Relaxed structures from a DFT study of interstitial O in amorphous Ga2O3

They can include metastable forms and reference structures, such as a clean host or a free molecule. Learned potentials proposed many of the starting structures, and made any amorphous part.

A periodic cell (Ga72O109, charge -2), relaxed in HSE06:
181
Lattice="12.9476 0 0 0 12.9476 0 0 0 12.9476" pbc="T T T"
Ga 2.151 1.07 0.071
Ga 6.528 5.973 0.237
O 12.115 6.013 0.284
O 2.727 7.061 0.284
Ga 2.101 8.777 0.283
O 10.487 0.545 0.368
O 6.048 11.625 0.386
Ga 9.173 5.133 0.493
O 4.326 9.669 0.497
Ga 12.2 10.031 0.47
O 0.412 0.912 0.736
Ga 6.274 9.738 0.831
Ga 7.053 2.603 0.888
O 7.457 4.478 0.931
O 0.14 3.608 1.018
O 10.336 3.712 1.012
O 8.241 9.56 0.981
O 3.65 3.823 1.086
Ga 3.327 11.094 1.153
O 10.892 8.714 1.441
O 5.646 1.458 1.519
Ga 10.047 1.975 1.456
Ga 3.578 5.684 1.47
Ga 11.307 6.927 1.691
O 6.497 7.313 1.684
Ga 8.355 7.767 1.742
O 2.733 1.488 1.799
O 1.974 9.959 1.75
O 9.591 6.338 1.943
Ga 5.683 12.613 1.918
O 8.35 1.99 2.219
O 12.037 10.849 2.184
Ga 0.17 1.942 2.26
Ga 4.261 2.548 2.27
Ga 0.467 4.794 2.373
O 2.116 5.576 2.628
O 3.972 12.121 2.559
O 6.021 9.775 2.664
O 11.322 1.628 2.775
O 4.655 5.985 3.036
O 12.35 6.189 3.019
Ga 5.392 7.99 3.023
O 3.58 8.159 3.022
Ga 10.681 9.768 2.982
O 7.026 12.265 3.115
O 5.749 3.404 3.215
O 0.888 0.454 3.336
Ga 0.041 11.784 3.446
Ga 2.773 0.488 3.478
Ga 7.828 0.899 3.56
O 0.402 3.318 3.56
O 8.276 8.465 3.601
Ga 2.393 9.412 3.68
Ga 7.459 10.327 3.745
O 9.318 10.859 3.656
Ga 5.975 5.053 3.921
O 3.847 1.956 3.999
Ga 2.879 6.632 3.987
O 11.42 8.559 4.146
O 7.658 5.683 4.31
O 1.487 7.896 4.297
O 1.399 10.841 4.283
Ga 10.705 2.01 4.465
O 10.11 3.706 4.46
O 9.392 0.714 4.606
Ga 12.825 7.15 4.565
O 11.664 11.977 4.714
O 5.79 7.72 4.819
O 6.928 1.672 4.979
Ga 5.301 2.618 5.01
Ga 7.68 7.438 5.056
Ga 0.156 3.548 5.335
Ga 9.068 4.885 5.257
O 3.53 9.845 5.276
Ga 9.821 11.746 5.26
O 2.732 0.063 5.391
O 0.582 5.45 5.429
O 6.618 10.197 5.418
O 3.273 5.893 5.596
O 5.564 4.435 5.651
O 9.602 6.74 5.719
O 12.033 1.647 5.832
Ga 10.623 8.333 5.803
Ga 2.383 11.231 5.903
Ga 5.052 9.028 6.071
O 8.125 12.266 6.134
O 1.729 3.128 6.224
O 10.027 9.992 6.219
Ga 8.191 1.128 6.294
O 12.183 7.487 6.314
Ga 12.232 12.731 6.303
Ga 2.639 1.547 6.511
O 4.439 1.986 6.603
O 11.905 4.06 6.669
Ga 2.042 5.013 6.661
Ga 4.79 5.652 6.844
O 7.548 7.572 6.919
O 0.719 11.803 6.876
O 9.553 2.146 6.993
O 8.505 4.723 7.038
Ga 6.831 11.261 6.973
O 10.623 12.346 7.115
Ga 12.267 5.849 7.171
O 4.596 7.524 7.268
Ga 11.243 2.612 7.504
O 7.195 1.904 7.675
Ga 9.109 6.453 7.707
O 5.577 9.952 7.7
O 3.019 11.08 7.728
O 3.483 4.667 7.809
Ga 10.011 10.792 7.916
O 5.647 12.51 7.924
Ga 5.499 1.397 7.961
O 0.919 5.657 8.085
O 1.874 0.988 8.179
Ga 8.502 3.227 8.197
Ga 7.752 8.873 8.217
O 8.164 10.661 8.247
O 10.873 5.983 8.317
O 9.582 8.305 8.292
Ga 1.679 12.08 8.487
O 5.739 5.637 8.606
Ga 4.565 11.222 8.774
O 12.109 1.696 8.872
Ga 5.202 7.395 8.999
O 10.202 3.466 9.108
O 4.479 2.144 9.345
Ga 3.5 3.714 9.324
O 11.015 10.283 9.393
O 8.683 6.01 9.525
O 6.746 8.193 9.548
Ga 0.878 1.762 9.604
O 1.674 3.419 9.63
O 7.396 3.428 9.739
Ga 0.85 5.081 9.831
Ga 7.05 5.203 9.821
O 0.709 11.342 9.832
Ga 10.415 8.578 9.915
O 3.26 12.339 10.007
Ga 10.504 5.344 10.068
Ga 10.683 1.974 10.168
O 8.965 1.256 10.331
O 4.144 7.744 10.508
O 5.29 10.756 10.496
O 11.466 7.34 10.633
Ga 4.163 0.851 10.691
O 12.261 4.821 10.726
Ga 11.937 11.249 10.731
O 6.018 0.537 10.829
O 3.722 4.668 10.881
O 11.137 12.909 10.903
Ga 7.247 2.068 11.014
O 1.47 6.396 10.98
O 8.931 8.85 10.993
O 0.992 0.857 11.19
O 6.518 6.117 11.267
Ga 7.483 7.732 11.263
Ga 1.842 11.441 11.354
Ga 4.505 9.355 11.518
Ga 6.456 11.828 11.516
Ga 3.336 6.421 11.553
O 2.591 9.715 11.627
O 11.624 2.435 11.683
O 8.3 11.639 11.727
O 9.982 4.852 11.787
Ga 12.81 7.006 11.826
Ga 9.311 0.27 11.909
O 3.425 1.961 11.942
O 6.291 8.916 12.118
O 6.052 3.063 12.169
O 10.859 10.348 12.161
Ga 12.227 0.743 12.275
Ga 4.348 3.642 12.326
O 0.156 11.325 12.296
Ga 9.088 10.049 12.372
O 8.032 1.546 12.626
Ga 11.678 4.116 12.599
O 2.82 12.267 12.767
O 4.725 5.716 12.941
O 8.236 6.893 12.884
O 0.282 8.537 12.87
